Relaxed structures: BaSb2B2O7

In BaSb2B2O7, every Sb atom was replaced by As or Bi. Each began in the structure of BaSb2B2O7, and the atoms and the lattice relaxed within its symmetry.

BaSb2B2O7 (R32), relaxed in PBEsol (our DFT code):
{"group": "R32", "cell": {"a": 5.064, "c": 22.132}, "sites": [["B", "6c", 0, 0, 0.4337], ["Ba", "3a", 0, 0, 0], ["O", "3b", 0, 0, 0.5], ["O", "18f", 0.0293, 0.5822, 0.0752], ["Sb", "6c", 0, 0, 0.2083]]}

BaSb2B2O7 (R32), relaxed in AM05 (VASP):
{"group": "R32", "cell": {"a": 5.075, "c": 22.321}, "sites": [["B", "6c", 0, 0, 0.4343], ["Ba", "3a", 0, 0, 0], ["O", "3b", 0, 0, 0.5], ["O", "18f", 0.0298, 0.5845, 0.0758], ["Sb", "6c", 0, 0, 0.2083]]}

BaAs2B2O7 (R32), relaxed in PBEsol (our DFT code):
{"group": "R32", "cell": {"a": 4.907, "c": 22.01}, "sites": [["As", "6c", 0, 0, 0.214], ["B", "6c", 0, 0, 0.4356], ["Ba", "3a", 0, 0, 0], ["O", "3b", 0, 0, 0.5], ["O", "18f", 0.0163, 0.5603, 0.0753]]}

BaAs2B2O7 (R32), relaxed in AM05 (VASP):
{"group": "R32", "cell": {"a": 4.922, "c": 22.198}, "sites": [["As", "6c", 0, 0, 0.2138], ["B", "6c", 0, 0, 0.436], ["Ba", "3a", 0, 0, 0], ["O", "3b", 0, 0, 0.5], ["O", "18f", 0.017, 0.563, 0.0759]]}

BaBi2B2O7 (R32), unstable to distortion according to a learned potential, relaxed in AM05 (VASP):
{"group": "R32", "cell": {"a": 5.143, "c": 22.844}, "sites": [["B", "6c", 0, 0, 0.4342], ["Ba", "3a", 0, 0, 0], ["Bi", "6c", 0, 0, 0.2061], ["O", "3b", 0, 0, 0.5], ["O", "18f", 0.0425, 0.7541, 0.4109]]}

BaAs2B2O7 (R32), held on the lattice of BaSb2B2O7, relaxed in PBEsol (our DFT code):
{"group": "R32", "cell": {"a": 5.064, "c": 22.132}, "sites": [["As", "6c", 0, 0, 0.2157], ["B", "6c", 0, 0, 0.4361], ["Ba", "3a", 0, 0, 0], ["O", "3b", 0, 0, 0.5], ["O", "18f", 0.0176, 0.54, 0.0751]]}

BaAs2B2O7 (R32), held on the lattice of BaSb2B2O7, relaxed in AM05 (VASP):
{"group": "R32", "cell": {"a": 5.075, "c": 22.319}, "sites": [["As", "6c", 0, 0, 0.2154], ["B", "6c", 0, 0, 0.4365], ["Ba", "3a", 0, 0, 0], ["O", "3b", 0, 0, 0.5], ["O", "18f", 0.0181, 0.5423, 0.0757]]}
